Relaxed structures: Pm-3m CoGa(110) on I4mm Pb2ZrTiO6(110) [perovskite (100)]

6 cells of CoGa(110) on 2 of Pb2ZrTiO6(110), with [1-10] along [1-10]; the film is strained by +0.2% and −2.6% in the plane and +1.2% along its normal. The learned potential PET-MAD placed the film on the substrate, for up to three pairs of terminations. DFT then relaxed up to 6 Å on each side of the interface, with the rest of the substrate held and the rest of the film rigid, and the same atoms of each slab alone.

The interface (36 Co, 36 Ga, 60 O, 20 Pb, 10 Ti and 10 Zr atoms), relaxed in r2SCAN+rVV10:
172
Lattice="5.5953 5.7694 0 -5.9489 5.7694 0 0 0 44.8" pbc="T T F"
O -0.969 1.557 7.044
O -1.146 7.326 7.044
Pb 1.294 1.429 7.071
Pb -1.679 3.868 7.146
Pb 1.118 7.198 7.071
Pb -1.856 9.637 7.146
O 1.717 3.702 7.173
O 1.54 9.471 7.173
O -0.027 5.159 8.938
O -0.204 10.928 8.938
Ti 1.471 4.09 8.997
O -2.955 5.53 8.96
O 2.817 5.53 8.96
Zr -1.453 6.901 9.038
Zr 4.319 6.901 9.038
Ti 1.294 9.859 8.997
O 0.627 2.264 9.139
O -2.34 2.859 9.096
O 0.45 8.033 9.139
O -2.517 8.628 9.096
O -4.029 3.917 11.006
O 1.743 3.917 11.006
O -1.052 1.108 11.128
Pb -1.587 4.1 11.1
O -1.229 6.878 11.128
Pb -1.764 9.869 11.1
Pb -4.516 7.1 11.155
Pb 1.256 7.1 11.155
Ti -1.277 1.239 13.085
O 0.276 2.449 13.085
O -2.594 2.515 13.085
Zr -4.265 4.136 13.085
Zr 1.508 4.136 13.085
O -2.616 5.418 13.085
O 3.156 5.418 13.085
O -5.667 5.496 13.085
O 0.105 5.496 13.085
Ti -1.454 7.008 13.085
O 0.1 8.218 13.085
O -2.77 8.285 13.085
O -1.081 1.049 15.035
O -1.258 6.818 15.035
Pb -1.526 4.279 15.094
Pb -4.501 7.164 15.094
Pb 1.271 7.164 15.094
Pb -1.703 10.049 15.094
O -4.056 3.934 15.153
O 1.716 3.933 15.153
Zr -1.29 1.251 17.103
O 0.358 2.534 17.103
O -2.692 2.611 17.103
Ti -4.252 4.124 17.103
Ti 1.52 4.124 17.103
O -2.698 5.334 17.103
O 3.074 5.334 17.103
O -5.568 5.4 17.103
O 0.204 5.4 17.103
Zr -1.467 7.021 17.103
O 0.182 8.303 17.103
O -2.869 8.38 17.103
O -4.056 3.934 19.054
O 1.716 3.933 19.054
Pb -1.526 4.279 19.113
Pb -4.501 7.164 19.113
Pb 1.271 7.164 19.113
Pb -1.703 10.049 19.113
O -1.081 1.049 19.171
O -1.258 6.818 19.171
O 2.985 8.292 20.991
O 0.284 2.43 21.078
Zr -4.193 4.067 21.142
Zr 1.484 4.162 21.101
O -2.65 5.449 21.12
O 3.176 5.41 21.085
O 0.093 5.512 21.097
Ti 4.274 7.05 21.106
O -2.775 8.283 21.116
Ti -1.452 7.002 21.158
O 0.06 8.254 21.154
O -5.632 5.465 21.349
O -1.215 1.189 23.04
Pb -4.516 7.029 22.96
Pb -1.558 10.067 22.975
O -1.331 6.837 23.138
O -3.875 3.789 23.186
O 1.648 3.978 23.165
Pb -1.51 4.277 23.327
Pb 1.286 7.164 23.337
O -5.561 5.419 24.647
Ti 1.516 4.131 24.992
O 0.098 8.373 24.998
O 0.2 2.688 25.115
O -2.707 5.343 25.092
O 2.946 5.447 25.086
Zr 4.381 6.942 25.111
Zr -1.563 7.117 25.226
Ti 1.275 9.943 25.159
O 0.183 5.453 25.328
O 2.902 8.322 25.36
O -3.054 8.523 25.427
Ga 0.013 2.807 27.247
Ga -2.078 4.792 27.271
Co 0.337 5.27 27.322
Ga 2.789 5.653 27.262
Co 2.498 3.168 27.39
Ga 0.738 7.68 27.361
Co 3.126 8.147 27.358
Ga -4.006 6.592 27.458
Ga -1.123 9.556 27.451
Co 5.173 6.168 27.638
Co -1.588 7.129 27.748
Co 1.168 10.05 27.662
Ga 1.38 4.247 29.353
Co 0.967 1.873 29.516
Co -1.004 3.77 29.451
Co 3.742 4.731 29.519
Ga -0.567 6.133 29.533
Co 1.787 6.641 29.468
Ga 4.148 7.162 29.458
Ga 2.209 9.044 29.494
Co -2.985 5.683 29.583
Ga -2.612 8.119 29.562
Co -0.191 8.57 29.596
Ga 0.204 10.986 29.601
Ga -0.024 2.814 31.506
Co 2.35 3.305 31.541
Ga -1.992 4.722 31.528
Co 0.405 5.193 31.522
Ga 2.772 5.693 31.51
Co 5.148 6.193 31.541
Ga -3.989 6.659 31.538
Ga 0.802 7.603 31.532
Co 3.189 8.091 31.525
Ga -1.197 9.541 31.543
Co -1.589 7.127 31.554
Co 1.213 10.008 31.569
Co 0.971 1.845 33.548
Co -1.011 3.768 33.548
Co 3.769 4.729 33.548
Co -2.994 5.691 33.548
Co 1.786 6.652 33.548
Co -0.197 8.575 33.548
Ga 1.378 4.249 33.571
Ga -0.605 6.172 33.571
Ga 4.176 7.134 33.571
Ga -2.588 8.095 33.571
Ga 2.193 9.057 33.571
Ga 0.21 10.98 33.571
Co 2.369 3.286 35.548
Co 0.386 5.209 35.548
Co 5.167 6.171 35.548
Co -1.597 7.132 35.548
Co 3.184 8.094 35.548
Co 1.201 10.017 35.548
Ga -0.022 2.806 35.584
Ga -2.005 4.729 35.584
Ga 2.776 5.691 35.584
Ga -3.988 6.653 35.584
Ga 0.793 7.614 35.584
Ga -1.19 9.537 35.584
Co 0.973 1.849 37.49
Co -1.01 3.772 37.49
Co 3.771 4.733 37.49
Co -2.993 5.695 37.49
Co 1.788 6.656 37.49
Co -0.195 8.58 37.49
Ga 1.381 4.252 37.791
Ga -0.602 6.176 37.791
Ga 4.179 7.137 37.791
Ga -2.585 8.099 37.791
Ga 2.196 9.06 37.791
Ga 0.213 10.983 37.791

The strained slab of Pm-3m CoGa(110) alone (36 Co and 36 Ga atoms), relaxed in r2SCAN+rVV10:
72
Lattice="5.5953 5.7694 0 -5.9489 5.7694 0 0 0 24" pbc="T T F"
Ga -0.018 2.805 6.763
Ga -2.001 4.727 6.762
Ga 2.777 5.688 6.763
Ga -3.986 6.65 6.764
Ga 0.796 7.61 6.763
Ga -1.187 9.536 6.764
Co 2.37 3.285 7.066
Co 0.388 5.208 7.065
Co 5.165 6.172 7.063
Co -1.598 7.133 7.064
Co 3.186 8.091 7.062
Co 1.204 10.014 7.063
Co 0.969 1.838 9.004
Co -1.015 3.761 9.005
Ga 1.375 4.243 8.972
Co 3.767 4.722 9.004
Co -2.998 5.684 9.004
Ga -0.608 6.166 8.971
Co 1.783 6.646 9.004
Ga 4.173 7.127 8.973
Ga -2.59 8.088 8.972
Co -0.199 8.569 9.003
Ga 2.19 9.05 8.971
Ga 0.207 10.974 8.969
Ga -0.022 2.8 10.982
Co 2.368 3.281 11.006
Ga -2.005 4.724 10.981
Co 0.385 5.204 11.007
Ga 2.776 5.685 10.981
Co 5.166 6.165 11.006
Ga -3.988 6.646 10.981
Co -1.597 7.127 11.006
Ga 0.793 7.609 10.981
Co 3.183 8.088 11.007
Ga -1.19 9.531 10.981
Co 1.2 10.011 11.006
Co 0.969 1.838 12.995
Co -1.013 3.761 12.995
Ga 1.376 4.242 13.017
Co 3.767 4.722 12.995
Co -2.996 5.684 12.995
Ga -0.607 6.165 13.017
Co 1.784 6.645 12.995
Ga 4.174 7.127 13.017
Ga -2.59 8.089 13.017
Co -0.199 8.569 12.995
Ga 2.191 9.05 13.017
Ga 0.208 10.973 13.017
Ga -0.024 2.799 15.031
Co 2.367 3.279 14.995
Ga -2.007 4.723 15.031
Co 0.384 5.202 14.995
Ga 2.774 5.684 15.031
Co 5.165 6.164 14.995
Ga -3.99 6.646 15.031
Co -1.599 7.125 14.995
Ga 0.791 7.607 15.031
Co 3.182 8.087 14.995
Ga -1.192 9.53 15.031
Co 1.199 10.01 14.995
Co 0.971 1.842 16.938
Co -1.012 3.765 16.938
Co 3.769 4.726 16.938
Co -2.995 5.688 16.938
Co 1.786 6.65 16.938
Co -0.197 8.573 16.938
Ga 1.379 4.245 17.238
Ga -0.604 6.169 17.238
Ga 4.177 7.13 17.238
Ga -2.587 8.092 17.238
Ga 2.194 9.053 17.238
Ga 0.211 10.976 17.238

The interface (36 Co, 36 Ga, 60 O, 20 Pb, 10 Ti and 10 Zr atoms), relaxed in r2SCAN+rVV10:
172
Lattice="5.5953 5.7694 0 -5.9489 5.7694 0 0 0 44.8" pbc="T T F"
O 0.216 2.483 7
O -2.659 5.479 7.008
O 3.113 5.479 7.008
O 0.039 8.253 7
O -2.594 2.519 7.087
Zr -4.258 4.131 7.083
Zr 1.514 4.131 7.083
O 0.097 5.491 7.065
O -2.771 8.288 7.087
O -0.08 11.26 7.065
Ti -1.272 1.241 7.184
Ti -1.449 7.011 7.184
Pb -1.467 4.229 8.851
Pb -4.43 7.129 8.876
Pb 1.342 7.129 8.876
Pb -1.644 9.998 8.851
O -1.112 1.079 8.979
O 1.671 3.965 9.031
O -1.289 6.848 8.979
O 1.494 9.734 9.031
O 0.354 2.541 11.049
O -2.693 5.32 11.045
O 3.079 5.32 11.045
O -5.551 5.396 11.035
O 0.221 5.396 11.035
O 0.177 8.31 11.049
O -2.873 8.36 11.011
O 2.899 8.36 11.011
Ti 1.515 4.126 11.051
Zr -1.466 7.015 11.06
Zr 4.306 7.015 11.06
Ti 1.338 9.896 11.051
O -4.056 3.934 12.976
O 1.716 3.933 12.976
Pb -1.526 4.279 13.035
Pb -4.501 7.164 13.035
Pb 1.271 7.164 13.035
Pb -1.703 10.049 13.035
O -1.081 1.049 13.094
O -1.258 6.818 13.094
Ti -1.277 1.239 15.044
O 0.276 2.449 15.044
O -2.594 2.515 15.044
Zr -4.265 4.136 15.044
Zr 1.508 4.136 15.044
O -2.616 5.418 15.044
O 3.156 5.418 15.044
O -5.667 5.496 15.044
O 0.105 5.496 15.044
Ti -1.454 7.008 15.044
O 0.1 8.218 15.044
O -2.77 8.285 15.044
O -1.081 1.049 16.995
O -1.258 6.818 16.995
O -4.056 3.934 17.113
O 1.716 3.933 17.113
Pb -1.526 4.279 17.054
Pb -4.501 7.164 17.054
Pb 1.271 7.164 17.054
Pb -1.703 10.049 17.054
Zr -1.29 1.251 19.063
O 0.358 2.534 19.063
O -2.692 2.611 19.063
Ti -4.252 4.124 19.063
Ti 1.52 4.124 19.063
O -2.698 5.334 19.063
O 3.074 5.334 19.063
O -5.568 5.4 19.063
O 0.204 5.4 19.063
Zr -1.467 7.021 19.063
O 0.182 8.303 19.063
O -2.869 8.38 19.063
O 1.766 3.886 20.989
O -4.123 3.999 21.023
Pb -4.469 7.136 20.992
Pb -1.674 10.018 20.992
O -0.984 0.953 21.12
Pb -1.53 4.332 21.077
O -1.325 6.883 21.131
Pb 1.218 7.167 21.077
O -2.593 2.515 22.859
O 0.109 5.492 22.872
O 0.28 2.435 23.018
Zr 1.514 4.129 23.045
O 3.169 5.415 23.021
O -2.662 5.468 23.045
O 0.049 8.262 23.045
Ti -1.3 1.262 23.051
Zr -4.213 4.087 23.124
Ti -1.442 6.997 23.159
O -2.777 8.292 23.285
O -5.64 5.469 23.381
Pb -1.35 4.167 24.946
Pb 1.389 6.992 24.946
Pb -4.54 7.123 24.927
Pb -1.66 10.092 24.925
O -1.255 1.218 25.003
O -1.084 6.649 25.023
O 1.53 4.109 25.116
O 1.766 9.482 25.142
Ga -1.563 1.516 27.024
Ga -3.597 3.488 27.141
Ga 1.24 4.395 27.074
Ga -0.808 6.381 27.17
Co -1.175 3.943 27.644
Ga -5.558 5.39 27.583
Co 1.618 6.823 27.644
Ga -2.758 8.273 27.572
Co 0.788 2.022 27.711
Co 3.598 4.92 27.71
Co -3.16 5.865 27.723
Co -0.364 8.748 27.723
Co -0.614 0.595 29.622
Co -2.582 2.504 29.598
Ga -0.206 2.994 29.591
Co 2.181 3.483 29.608
Co -4.545 4.408 29.611
Ga -2.158 4.893 29.593
Co 0.217 5.387 29.601
Ga 2.596 5.883 29.591
Ga -4.158 6.832 29.635
Co -1.75 7.295 29.616
Ga 0.638 7.776 29.593
Ga -1.361 9.716 29.635
Ga -1.598 1.55 31.605
Co 0.794 2.027 31.637
Ga -3.566 3.458 31.604
Co -1.183 3.946 31.643
Ga 1.201 4.432 31.603
Co 3.593 4.913 31.637
Ga -5.555 5.387 31.603
Co -3.161 5.865 31.634
Ga -0.769 6.343 31.605
Co 1.614 6.83 31.643
Ga -2.761 8.275 31.602
Co -0.364 8.749 31.634
Co -0.599 0.581 33.636
Co -2.582 2.504 33.636
Co 2.198 3.465 33.636
Co -4.565 4.427 33.636
Co 0.215 5.389 33.636
Co -1.768 7.312 33.636
Ga -0.192 2.986 33.658
Ga -2.175 4.909 33.658
Ga 2.605 5.87 33.658
Ga -4.158 6.832 33.658
Ga 0.622 7.793 33.658
Ga -1.361 9.716 33.658
Co 0.798 2.022 35.636
Co -1.185 3.946 35.636
Co 3.596 4.907 35.636
Co -3.168 5.869 35.636
Co 1.613 6.83 35.636
Co -0.37 8.753 35.636
Ga 1.205 4.427 35.671
Ga -0.778 6.35 35.671
Ga 4.003 7.312 35.671
Ga -2.761 8.274 35.671
Ga 2.02 9.235 35.671
Ga 0.037 11.158 35.671
Co -0.598 0.585 37.578
Co -2.581 2.508 37.578
Co 2.2 3.47 37.578
Co -4.564 4.431 37.578
Co 0.217 5.393 37.578
Co -1.766 7.316 37.578
Ga -0.189 2.989 37.879
Ga -2.172 4.912 37.879
Ga 2.608 5.873 37.879
Ga -4.155 6.835 37.879
Ga 0.625 7.796 37.879
Ga -1.358 9.72 37.879
